Relaxed structures from a DFT study of Ga2O3 (C2/m); β-gallia-type structure, axes b < c < a, β = 104°, in shear on (100) along [011]

They can include metastable forms, forms that only their symmetry keeps from distorting, and reference structures, such as a clean host or a free molecule. Many lattices were held, and may come from another functional.

The crystal (Ga2O3), relaxed in r2SCAN with its shear strain held at 1.4% and its other strains free:
{"group": "P-1", "cell": {"a": 3.044, "b": 5.811, "c": 6.302, "alpha": 102.67, "beta": 103.65, "gamma": 90.05}, "sites": [["Ga", "2i", 0.0888, 0.7967, 0.1805], ["Ga", "2i", 0.3415, 0.685, 0.682], ["O", "2i", 0.1634, 0.1091, 0.3294], ["O", "2i", 0.1738, 0.5635, 0.3465], ["O", "2i", 0.4962, 0.2554, 0.9928]]}

The crystal (Ga2O3), relaxed in r2SCAN with its shear strain held at 3.5% and its other strains free:
{"group": "P-1", "cell": {"a": 3.043, "b": 5.796, "c": 6.278, "alpha": 101.6, "beta": 103.22, "gamma": 90.11}, "sites": [["Ga", "2i", 0.0858, 0.799, 0.1789], ["Ga", "2i", 0.3419, 0.6842, 0.6809], ["O", "2i", 0.1613, 0.1085, 0.3297], ["O", "2i", 0.1747, 0.564, 0.3467], ["O", "2i", 0.4963, 0.2546, 0.9938]]}

The crystal (Ga2O3), relaxed in r2SCAN with its shear strain held at 7% and its other strains free:
{"group": "P-1", "cell": {"a": 3.039, "b": 5.771, "c": 6.249, "alpha": 99.79, "beta": 102.46, "gamma": 90.18}, "sites": [["Ga", "2i", 0.0814, 0.8032, 0.1763], ["Ga", "2i", 0.3432, 0.6825, 0.6794], ["O", "2i", 0.1575, 0.108, 0.3298], ["O", "2i", 0.1767, 0.5652, 0.347], ["O", "2i", 0.4958, 0.2533, 0.9951]]}

The crystal (Ga2O3), relaxed in r2SCAN with its shear strain held at 10.5% and its other strains free:
{"group": "P-1", "cell": {"a": 3.034, "b": 5.74, "c": 6.233, "alpha": 97.96, "beta": 101.66, "gamma": 90.24}, "sites": [["Ga", "2i", 0.0779, 0.8068, 0.1741], ["Ga", "2i", 0.3454, 0.6812, 0.6787], ["O", "2i", 0.1531, 0.1071, 0.3296], ["O", "2i", 0.179, 0.5659, 0.3474], ["O", "2i", 0.4944, 0.252, 0.9959]]}

The crystal (Ga2O3), relaxed in r2SCAN with its shear strain held at 14% and its other strains free:
{"group": "P-1", "cell": {"a": 3.028, "b": 5.698, "c": 6.243, "alpha": 96.07, "beta": 100.81, "gamma": 90.29}, "sites": [["Ga", "2i", 0.0744, 0.8092, 0.1706], ["Ga", "2i", 0.3479, 0.681, 0.6781], ["O", "2i", 0.1477, 0.105, 0.3286], ["O", "2i", 0.1814, 0.5662, 0.3478], ["O", "2i", 0.4928, 0.2509, 0.9974]]}

The crystal (Ga2O3), relaxed in r2SCAN with its shear strain held at 17.5% and its other strains free:
{"group": "P-1", "cell": {"a": 3.019, "b": 5.653, "c": 6.271, "alpha": 94.17, "beta": 99.9, "gamma": 90.41}, "sites": [["Ga", "2i", 0.0722, 0.8114, 0.168], ["Ga", "2i", 0.3509, 0.6811, 0.6779], ["O", "2i", 0.1418, 0.1028, 0.3277], ["O", "2i", 0.1842, 0.5661, 0.3485], ["O", "2i", 0.4902, 0.2499, 0.9982]]}

The crystal (Ga2O3), relaxed in r2SCAN with its shear strain held at 21% and its other strains free:
{"group": "P-1", "cell": {"a": 3.008, "b": 5.596, "c": 6.336, "alpha": 92.2, "beta": 98.97, "gamma": 90.7}, "sites": [["Ga", "2i", 0.072, 0.8118, 0.1644], ["Ga", "2i", 0.3541, 0.6826, 0.6776], ["O", "2i", 0.1345, 0.0989, 0.3259], ["O", "2i", 0.187, 0.5648, 0.3488], ["O", "2i", 0.4859, 0.2493, 0.9993]]}

The crystal (Ga2O3), relaxed in r2SCAN with its shear strain held at 22.75% and its other strains free:
{"group": "P-1", "cell": {"a": 2.993, "b": 5.559, "c": 6.427, "alpha": 90.95, "beta": 98.67, "gamma": 91.26}, "sites": [["Ga", "2i", 0.0753, 0.8107, 0.1631], ["Ga", "2i", 0.3536, 0.6843, 0.6816], ["O", "2i", 0.1331, 0.0941, 0.3246], ["O", "2i", 0.1824, 0.558, 0.3452], ["O", "2i", 0.4827, 0.2485, 0.999]]}

The crystal (Ga2O3), relaxed in r2SCAN with its shear strain held at 22.32% and its other strains free:
{"group": "P-1", "cell": {"a": 3.001, "b": 5.568, "c": 6.381, "alpha": 91.37, "beta": 98.67, "gamma": 90.94}, "sites": [["Ga", "2i", 0.0731, 0.8114, 0.1629], ["Ga", "2i", 0.3538, 0.6838, 0.6774], ["O", "2i", 0.1329, 0.0963, 0.3254], ["O", "2i", 0.1869, 0.5626, 0.348], ["O", "2i", 0.4838, 0.2488, 0.9997]]}

The crystal (Ga2O3), relaxed in r2SCAN with its shear strain held at 21.88% and its other strains free:
{"group": "P-1", "cell": {"a": 3.0, "b": 5.577, "c": 6.381, "alpha": 91.59, "beta": 98.8, "gamma": 90.91}, "sites": [["Ga", "2i", 0.0724, 0.8111, 0.1636], ["Ga", "2i", 0.3539, 0.6835, 0.6794], ["O", "2i", 0.1338, 0.0964, 0.3253], ["O", "2i", 0.1846, 0.5614, 0.3468], ["O", "2i", 0.4852, 0.2488, 0.9994]]}

The crystal (Ga2O3), relaxed in PBEsol with its shear strain held at 1.4% and its other strains free:
{"group": "P-1", "cell": {"a": 3.051, "b": 5.809, "c": 6.313, "alpha": 102.58, "beta": 103.68, "gamma": 90.05}, "sites": [["Ga", "2i", 0.0887, 0.7972, 0.18], ["Ga", "2i", 0.3413, 0.6849, 0.6816], ["O", "2i", 0.1644, 0.1093, 0.3313], ["O", "2i", 0.1736, 0.563, 0.3464], ["O", "2i", 0.4963, 0.2553, 0.9931]]}

The crystal (Ga2O3), relaxed in PBEsol with its shear strain held at 3.5% and its other strains free:
{"group": "P-1", "cell": {"a": 3.049, "b": 5.795, "c": 6.288, "alpha": 101.5, "beta": 103.26, "gamma": 90.11}, "sites": [["Ga", "2i", 0.086, 0.7997, 0.1785], ["Ga", "2i", 0.3417, 0.6839, 0.6807], ["O", "2i", 0.1624, 0.109, 0.3314], ["O", "2i", 0.1746, 0.5636, 0.3465], ["O", "2i", 0.4962, 0.2544, 0.9939]]}

The crystal (Ga2O3), relaxed in PBEsol with its shear strain held at 7% and its other strains free:
{"group": "P-1", "cell": {"a": 3.047, "b": 5.769, "c": 6.257, "alpha": 99.68, "beta": 102.52, "gamma": 90.2}, "sites": [["Ga", "2i", 0.0818, 0.8037, 0.1759], ["Ga", "2i", 0.343, 0.6826, 0.6793], ["O", "2i", 0.1585, 0.1081, 0.3314], ["O", "2i", 0.1764, 0.5647, 0.3469], ["O", "2i", 0.4956, 0.2531, 0.9952]]}

The crystal (Ga2O3), relaxed in PBEsol with its shear strain held at 10.5% and its other strains free:
{"group": "P-1", "cell": {"a": 3.042, "b": 5.737, "c": 6.243, "alpha": 97.83, "beta": 101.75, "gamma": 90.26}, "sites": [["Ga", "2i", 0.0782, 0.8075, 0.1732], ["Ga", "2i", 0.3449, 0.6814, 0.6784], ["O", "2i", 0.154, 0.1072, 0.331], ["O", "2i", 0.1787, 0.5657, 0.3474], ["O", "2i", 0.4944, 0.2518, 0.9964]]}

The crystal (Ga2O3), relaxed in PBEsol with its shear strain held at 14% and its other strains free:
{"group": "P-1", "cell": {"a": 3.036, "b": 5.695, "c": 6.25, "alpha": 95.94, "beta": 100.91, "gamma": 90.33}, "sites": [["Ga", "2i", 0.0752, 0.8102, 0.17], ["Ga", "2i", 0.3474, 0.681, 0.6776], ["O", "2i", 0.1487, 0.1052, 0.3301], ["O", "2i", 0.1812, 0.5662, 0.3481], ["O", "2i", 0.4925, 0.2509, 0.9978]]}

The crystal (Ga2O3), relaxed in PBEsol with its shear strain held at 17.5% and its other strains free:
{"group": "P-1", "cell": {"a": 3.027, "b": 5.646, "c": 6.282, "alpha": 93.98, "beta": 100.04, "gamma": 90.51}, "sites": [["Ga", "2i", 0.0729, 0.812, 0.1666], ["Ga", "2i", 0.3497, 0.6815, 0.6767], ["O", "2i", 0.1428, 0.1023, 0.3287], ["O", "2i", 0.184, 0.5661, 0.3488], ["O", "2i", 0.4902, 0.2501, 0.9991]]}

The crystal (Ga2O3), relaxed in PBEsol with its shear strain held at 21% and its other strains free:
{"group": "P-1", "cell": {"a": 3.015, "b": 5.585, "c": 6.357, "alpha": 91.96, "beta": 99.12, "gamma": 90.91}, "sites": [["Ga", "2i", 0.0738, 0.8125, 0.1628], ["Ga", "2i", 0.3522, 0.6829, 0.6762], ["O", "2i", 0.1359, 0.0982, 0.3271], ["O", "2i", 0.1869, 0.5647, 0.3491], ["O", "2i", 0.4852, 0.2494, 0.0003]]}

The crystal (Ga2O3), relaxed in PBEsol with its shear strain held at 23.19% and its other strains free:
{"group": "P-1", "cell": {"a": 3.001, "b": 5.549, "c": 6.444, "alpha": 90.57, "beta": 98.69, "gamma": 91.3}, "sites": [["Ga", "2i", 0.0762, 0.8117, 0.1618], ["Ga", "2i", 0.3538, 0.6845, 0.681], ["O", "2i", 0.1328, 0.0934, 0.3256], ["O", "2i", 0.1836, 0.5583, 0.346], ["O", "2i", 0.4817, 0.2483, 0]]}

The crystal (Ga2O3), relaxed in PBEsol with its shear strain held at 22.75% and its other strains free:
{"group": "P-1", "cell": {"a": 3.005, "b": 5.556, "c": 6.418, "alpha": 90.86, "beta": 98.75, "gamma": 91.26}, "sites": [["Ga", "2i", 0.0761, 0.8127, 0.162], ["Ga", "2i", 0.353, 0.6834, 0.6793], ["O", "2i", 0.1334, 0.0953, 0.3262], ["O", "2i", 0.1851, 0.5607, 0.3472], ["O", "2i", 0.482, 0.2485, 0]]}

The crystal (Ga2O3), relaxed in RPBE with its shear strain held at 1.4% and its other strains free:
{"group": "P-1", "cell": {"a": 3.111, "b": 5.925, "c": 6.471, "alpha": 102.56, "beta": 103.6, "gamma": 90.03}, "sites": [["Ga", "2i", 0.088, 0.7964, 0.1783], ["Ga", "2i", 0.342, 0.6851, 0.6827], ["O", "2i", 0.1613, 0.1091, 0.3253], ["O", "2i", 0.1744, 0.5657, 0.3479], ["O", "2i", 0.4956, 0.2564, 0.992]]}

The crystal (Ga2O3), relaxed in RPBE with its shear strain held at 3.5% and its other strains free:
{"group": "P-1", "cell": {"a": 3.109, "b": 5.912, "c": 6.446, "alpha": 101.52, "beta": 103.17, "gamma": 90.01}, "sites": [["Ga", "2i", 0.0859, 0.7988, 0.177], ["Ga", "2i", 0.3433, 0.6842, 0.6818], ["O", "2i", 0.1589, 0.1088, 0.3257], ["O", "2i", 0.1756, 0.5661, 0.348], ["O", "2i", 0.4948, 0.2554, 0.9926]]}

The crystal (Ga2O3), relaxed in RPBE with its shear strain held at 7% and its other strains free:
{"group": "P-1", "cell": {"a": 3.106, "b": 5.886, "c": 6.415, "alpha": 80.26, "beta": 77.58, "gamma": 89.96}, "sites": [["Ga", "2i", 0.0827, 0.8026, 0.8253], ["Ga", "2i", 0.346, 0.6831, 0.3194], ["O", "2i", 0.1544, 0.108, 0.674], ["O", "2i", 0.1779, 0.5668, 0.6518], ["O", "2i", 0.4931, 0.2539, 0.0065]]}

The crystal (Ga2O3), relaxed in RPBE with its shear strain held at 10.5% and its other strains free:
{"group": "P-1", "cell": {"a": 3.101, "b": 5.853, "c": 6.404, "alpha": 82.05, "beta": 78.4, "gamma": 89.86}, "sites": [["Ga", "2i", 0.0799, 0.8057, 0.8278], ["Ga", "2i", 0.3497, 0.6824, 0.3202], ["O", "2i", 0.149, 0.1068, 0.6743], ["O", "2i", 0.1806, 0.5674, 0.6513], ["O", "2i", 0.4907, 0.2526, 0.0056]]}

The crystal (Ga2O3), relaxed in RPBE with its shear strain held at 14% and its other strains free:
{"group": "P-1", "cell": {"a": 3.095, "b": 5.814, "c": 6.415, "alpha": 83.85, "beta": 79.31, "gamma": 89.76}, "sites": [["Ga", "2i", 0.0777, 0.808, 0.8303], ["Ga", "2i", 0.3543, 0.6822, 0.3206], ["O", "2i", 0.1425, 0.1053, 0.675], ["O", "2i", 0.1837, 0.5678, 0.6506], ["O", "2i", 0.4873, 0.2514, 0.0049]]}

The crystal (Ga2O3), relaxed in RPBE with its shear strain held at 17.5% and its other strains free:
{"group": "P-1", "cell": {"a": 3.085, "b": 5.765, "c": 6.465, "alpha": 85.71, "beta": 80.3, "gamma": 89.69}, "sites": [["Ga", "2i", 0.0769, 0.8095, 0.8334], ["Ga", "2i", 0.3592, 0.6826, 0.3209], ["O", "2i", 0.1353, 0.103, 0.6761], ["O", "2i", 0.1865, 0.5675, 0.6503], ["O", "2i", 0.4825, 0.2502, 0.0044]]}

The crystal (Ga2O3), relaxed in RPBE with its shear strain held at 19.25% and its other strains free:
{"group": "P-1", "cell": {"a": 3.069, "b": 5.732, "c": 6.538, "alpha": 93.11, "beta": 99.28, "gamma": 90.14}, "sites": [["Ga", "2i", 0.0767, 0.81, 0.1663], ["Ga", "2i", 0.3579, 0.6819, 0.6837], ["O", "2i", 0.1345, 0.1006, 0.3231], ["O", "2i", 0.1817, 0.5625, 0.3465], ["O", "2i", 0.4818, 0.249, 0.9948]]}
